Relaxed structures: R-3m B13C2(0001) on P-6m2 WC(11-20)

1 cell of B13C2(0001) on 2 of WC(11-20), with [2-1-10] along [0001]; the film is strained by +2.9% and +0.4% in the plane and −0.5% along its normal. The learned potential PET-MAD placed the film on the substrate, for up to three pairs of terminations. DFT then relaxed up to 6 Å on each side of the interface, with the rest of the substrate held and the rest of the film rigid, and the same atoms of each slab alone.

The interface (39 B, 22 C and 16 W atoms), relaxed in r2SCAN+rVV10:
77
Lattice="-5.6658 0 0 -2.8329 -5.0315 0 0 0 35.84" pbc="T T F"
W -5.666 -2.609 6.832
W -2.833 -2.609 6.832
C -7.081 -4.07 6.865
C -4.248 -4.07 6.865
W -5.665 -5.025 8.129
W -2.832 -5.025 8.129
C -4.25 -1.667 8.161
C -1.417 -1.667 8.161
C -7.084 -4.196 9.63
C -4.251 -4.196 9.63
W -5.666 -2.506 9.63
W -2.833 -2.506 9.63
C -4.252 -1.681 11.079
C -1.419 -1.681 11.079
W -5.665 0 11.075
W -2.832 0 11.075
C -7.081 -4.187 12.523
C -4.25 -4.191 12.518
W -5.666 -2.512 12.536
W -2.833 -2.513 12.539
W -5.667 -5.027 13.968
W -2.83 -5.026 13.97
C -4.251 -1.676 14.003
C -1.421 -1.676 13.989
C -4.247 -4.186 15.366
W -5.675 -2.494 15.428
C -7.08 -4.175 15.465
W -2.831 -2.509 15.456
W -5.606 -4.968 16.816
C -1.425 -1.524 16.794
W -2.849 -4.992 16.872
C -4.198 -1.652 16.945
B -4.09 -3.287 17.705
B -1.037 -1.773 18.311
B -5.817 -3.317 18.399
B -4.873 -1.735 18.418
C -3.01 -3.882 18.972
B -7.332 -3.082 19.379
B -5.849 -0.453 19.369
B -4.352 -3.091 19.513
B -4.379 -1.328 20.039
B -1.641 -1.35 19.954
B -5.864 -3.925 20.053
C -2.997 -0.516 20.295
B -6.791 -2.73 21.066
B -4.958 -2.722 21.127
B -5.853 -1.106 21.067
B -2.997 -0.534 21.749
B -3.032 -4.94 22.355
B -3.943 -3.343 22.378
B -2.127 -3.336 22.359
C -3.031 -0.54 23.172
B -7.231 -4.73 23.437
B -4.491 -4.741 23.44
B -3.038 -2.155 23.439
B -7.235 -3.005 24.041
B -4.497 -3.018 24.041
B -5.857 -0.558 24.04
C -5.861 -2.174 24.308
B -7.778 -4.409 25.112
B -3.945 -4.412 25.113
B -3.031 -2.803 25.119
B -5.863 -2.23 25.724
B -6.784 -5.025 26.419
B -4.939 -5.027 26.418
B -3.03 -1.607 26.415
C -5.863 -2.239 27.167
B -5.864 -3.822 27.476
B -4.519 -1.414 27.462
B -1.541 -1.415 27.464
B -7.369 -4.677 28.102
B -4.356 -4.676 28.107
B -3.029 -2.298 28.105
C -3.029 -3.87 28.223
B -5.863 -4.629 29
B -3.845 -1.008 28.991
B -2.214 -1.007 28.994

The strained slab of R-3m B13C2(0001) alone (39 B and 6 C atoms), relaxed in r2SCAN+rVV10:
45
Lattice="-5.6658 0 0 -2.8329 -5.0315 0 0 0 25.6" pbc="T T F"
B -4.028 -3.276 7.265
B -5.687 -3.274 7.72
B -4.811 -1.779 7.727
B -6.479 -1.807 7.805
C -2.996 -3.881 8.226
B -7.28 -3.126 8.592
B -5.755 -0.443 8.591
B -4.309 -3.071 8.938
B -1.591 -1.34 9.25
B -5.836 -3.947 9.37
B -4.323 -1.296 9.371
C -2.93 -0.52 9.617
B -6.747 -2.739 10.354
B -5.81 -1.103 10.36
B -4.939 -2.706 10.456
B -2.936 -0.535 11.067
B -2.995 -4.921 11.672
B -3.912 -3.338 11.704
B -2.098 -3.342 11.675
C -2.994 -0.538 12.489
B -7.194 -4.728 12.754
B -4.454 -4.739 12.757
B -3.001 -2.154 12.756
B -7.197 -3.003 13.358
B -4.46 -3.016 13.358
B -5.82 -0.556 13.357
C -5.823 -2.172 13.625
B -7.741 -4.407 14.429
B -3.908 -4.41 14.43
B -2.994 -2.801 14.436
B -5.826 -2.228 15.041
B -6.747 -5.024 15.736
B -4.902 -5.025 15.735
B -2.993 -1.605 15.732
C -5.826 -2.237 16.484
B -5.827 -3.82 16.793
B -4.482 -1.412 16.779
B -1.504 -1.413 16.781
B -7.332 -4.676 17.419
B -4.319 -4.675 17.424
B -2.992 -2.296 17.422
C -2.992 -3.868 17.54
B -5.826 -4.628 18.317
B -3.808 -1.006 18.308
B -2.177 -1.006 18.311

The interface (39 B, 22 C and 16 W atoms), relaxed in r2SCAN+rVV10:
77
Lattice="-5.6658 0 0 -2.8329 -5.0315 0 0 0 35.84" pbc="T T F"
W -5.666 -2.609 6.645
W -2.833 -2.609 6.645
C -7.081 -4.07 6.677
C -4.248 -4.07 6.677
W -5.665 -5.025 7.942
W -2.832 -5.025 7.942
C -4.25 -1.667 7.973
C -1.417 -1.667 7.973
C -7.084 -4.196 9.443
C -4.251 -4.196 9.443
W -5.666 -2.506 9.443
W -2.833 -2.506 9.443
C -4.252 -1.681 10.892
C -1.419 -1.681 10.892
W -5.665 0 10.887
W -2.832 0 10.887
C -7.085 -4.187 12.334
C -4.247 -4.187 12.334
W -5.666 -2.512 12.344
W -2.833 -2.511 12.353
W -5.666 -5.025 13.775
W -2.832 -5.029 13.787
C -4.245 -1.678 13.804
C -1.422 -1.677 13.804
W -5.666 -2.511 15.233
C -7.061 -4.18 15.256
C -4.269 -4.179 15.254
W -2.833 -2.503 15.292
C -4.245 -1.534 16.606
C -1.42 -1.538 16.603
W -5.665 -0.053 16.575
W -5.661 -4.932 16.722
B -2.832 -3.408 17.988
B -3.762 -1.913 18.057
B -1.903 -1.913 18.057
C -5.666 -4.135 18.675
B -7.002 -3.312 19.023
B -4.33 -3.314 19.023
B -2.831 -0.696 19.072
B -2.831 -4.145 19.644
B -4.305 -1.583 19.679
B -1.357 -1.585 19.679
C -5.664 -0.724 19.925
B -3.752 -2.983 20.715
B -1.906 -2.987 20.713
B -2.83 -1.379 20.732
B -5.663 -0.751 21.375
B -6.575 -3.616 21.999
B -4.759 -3.614 21.997
B -2.828 -0.174 22.003
C -5.661 -0.813 22.805
B -7.12 -5.014 23.073
B -4.194 -5.002 23.07
B -5.667 -2.428 23.072
B -7.126 -3.291 23.674
B -4.198 -3.278 23.674
B -2.82 -0.831 23.673
C -2.824 -2.446 23.941
B -6.562 -4.662 24.734
B -4.764 -4.673 24.731
B -5.652 -3.094 24.739
B -2.913 -2.446 25.36
B -0.889 -0.277 25.962
B -5.692 -1.88 26.068
B -4.75 -0.225 26.072
C -2.924 -2.442 26.802
B -2.847 -4.048 27.04
B -1.525 -1.675 27.035
B -4.263 -1.624 27.178
B -4.387 -4.915 27.442
B -7.081 -4.86 27.818
B -5.771 -2.519 27.821
C -5.673 -4.126 28.163
B -5.047 -1.15 28.619
B -3.015 -4.717 28.687
B -1.052 -1.173 28.683
B -4.646 -4.74 29.143

The strained slab of R-3m B13C2(0001) alone (39 B and 6 C atoms), relaxed in r2SCAN+rVV10:
45
Lattice="-5.6658 0 0 -2.8329 -5.0315 0 0 0 25.6" pbc="T T F"
B -2.836 -3.332 7.268
B -3.641 -1.936 7.27
B -2.031 -1.936 7.268
C -5.668 -4.095 8.033
B -7.003 -3.282 8.162
B -4.334 -3.282 8.164
B -2.835 -0.645 8.161
B -2.836 -4.147 8.797
B -4.326 -1.521 8.804
B -1.344 -1.522 8.802
C -5.668 -0.699 9.105
B -3.765 -2.946 9.857
B -1.903 -2.948 9.856
B -2.834 -1.31 9.857
B -5.669 -0.716 10.558
B -6.582 -3.555 11.172
B -4.755 -3.551 11.169
B -2.832 -0.123 11.166
C -5.665 -0.756 11.977
B -7.125 -4.957 12.245
B -4.199 -4.946 12.242
B -5.672 -2.372 12.244
B -7.131 -3.234 12.846
B -4.202 -3.221 12.846
B -2.825 -0.774 12.845
C -2.829 -2.39 13.113
B -6.566 -4.606 13.906
B -4.769 -4.616 13.903
B -5.656 -3.038 13.911
B -2.918 -2.39 14.532
B -0.894 -0.22 15.134
B -5.697 -1.823 15.24
B -4.754 -0.169 15.244
C -2.929 -2.386 15.974
B -2.851 -3.991 16.212
B -1.529 -1.618 16.207
B -4.268 -1.567 16.35
B -4.392 -4.858 16.614
B -7.085 -4.804 16.99
B -5.775 -2.462 16.993
C -5.677 -4.069 17.335
B -5.052 -1.094 17.791
B -3.02 -4.661 17.859
B -1.057 -1.116 17.855
B -4.651 -4.684 18.316

The interface (39 B, 22 C and 16 W atoms), relaxed in r2SCAN+rVV10:
77
Lattice="-5.6658 0 0 -2.8329 -5.0315 0 0 0 35.84" pbc="T T F"
W -5.666 -2.609 6.843
W -2.833 -2.609 6.843
C -7.081 -4.07 6.876
C -4.248 -4.07 6.876
W -5.665 -5.025 8.14
W -2.832 -5.025 8.14
C -4.25 -1.667 8.172
C -1.417 -1.667 8.172
C -7.084 -4.196 9.641
C -4.251 -4.196 9.641
W -5.666 -2.506 9.641
W -2.833 -2.506 9.641
C -4.252 -1.681 11.091
C -1.419 -1.681 11.091
W -5.665 0 11.086
W -2.832 0 11.086
C -7.082 -4.194 12.536
C -4.25 -4.191 12.536
W -5.668 -2.517 12.545
W -2.833 -2.516 12.545
W -5.664 -5.031 13.989
W -2.835 -5.03 13.989
C -4.25 -1.675 13.975
C -1.416 -1.674 14.008
C -7.083 -4.187 15.446
C -4.248 -4.213 15.465
W -5.667 -2.524 15.458
W -2.834 -2.522 15.457
C -4.251 -1.474 16.573
W -5.686 -4.999 16.9
W -2.815 -4.999 16.903
C -1.418 -1.72 16.934
B -6.154 -2.657 17.966
B -2.349 -2.66 17.964
B -7.082 -4.059 18.3
B -4.256 -4.439 18.592
B -5.175 -1.97 19.24
B -3.325 -1.971 19.241
B -4.25 -0.442 19.27
C -4.251 -4.775 20.007
B -4.25 -3.138 20.308
B -5.735 -0.596 20.33
B -2.766 -0.598 20.331
B -7.083 -4.759 20.92
B -5.714 -2.296 20.921
B -2.788 -2.297 20.923
C -7.083 -3.144 21.193
B -4.253 -2.51 21.993
B -5.167 -0.914 21.988
B -3.334 -0.917 21.989
B -7.081 -3.111 22.635
B -4.264 -3.739 23.273
B -2.313 -0.289 23.276
B -0.512 -0.272 23.276
C -7.086 -3.091 24.07
B -5.713 -3.922 24.339
B -2.787 -3.933 24.336
B -1.427 -1.476 24.337
B -4.246 -3.074 24.939
B -5.623 -0.626 24.939
B -2.886 -0.613 24.939
C -4.251 -1.456 25.291
B -5.139 -4.268 25.978
B -3.36 -4.27 25.976
B -1.42 -0.798 25.984
B -4.256 -1.449 26.753
B -6.2 -3.615 27.2
B -2.301 -3.617 27.203
B -1.419 -2.077 27.196
B -7.082 -4.813 28.244
C -4.25 -1.419 28.213
B -5.639 -2.261 28.25
B -2.86 -2.26 28.253
B -5.526 -4.035 28.686
B -2.974 -4.034 28.688
B -1.416 -1.273 28.686
C -4.25 -4.808 28.987

The strained slab of R-3m B13C2(0001) alone (39 B and 6 C atoms), relaxed in r2SCAN+rVV10:
45
Lattice="-5.6658 0 0 -2.8329 -5.0315 0 0 0 24" pbc="T T F"
B -6.813 -4.306 6.539
B -5.976 -3.021 6.675
B -2.036 -2.96 6.842
B -5.335 -4.584 7.248
B -5.071 -2.045 7.624
B -4.195 -0.544 7.636
B -3.26 -2.152 7.659
C -4.284 -4.868 8.293
B -5.735 -0.671 8.629
B -4.236 -3.269 8.739
B -2.77 -0.708 8.773
B -7.103 -4.895 9.343
B -5.69 -2.379 9.316
B -2.771 -2.423 9.358
C -7.051 -3.257 9.591
B -4.252 -2.608 10.41
B -5.192 -1.004 10.375
B -3.364 -1.014 10.425
B -7.082 -3.217 11.038
B -4.265 -3.845 11.676
B -2.314 -0.395 11.68
B -0.513 -0.378 11.68
C -7.087 -3.197 12.474
B -5.714 -4.027 12.742
B -2.788 -4.039 12.739
B -1.428 -1.582 12.741
B -4.247 -3.179 13.342
B -5.624 -0.732 13.343
B -2.887 -0.719 13.343
C -4.252 -1.562 13.695
B -5.14 -4.374 14.381
B -3.361 -4.376 14.379
B -1.421 -0.904 14.387
B -4.257 -1.555 15.156
B -6.2 -3.721 15.604
B -2.301 -3.723 15.606
B -1.42 -2.183 15.6
B -7.083 -4.919 16.648
C -4.25 -1.525 16.617
B -5.64 -2.367 16.654
B -2.861 -2.366 16.656
B -5.527 -4.14 17.09
B -2.975 -4.14 17.092
B -1.417 -1.379 17.089
C -4.251 -4.914 17.391
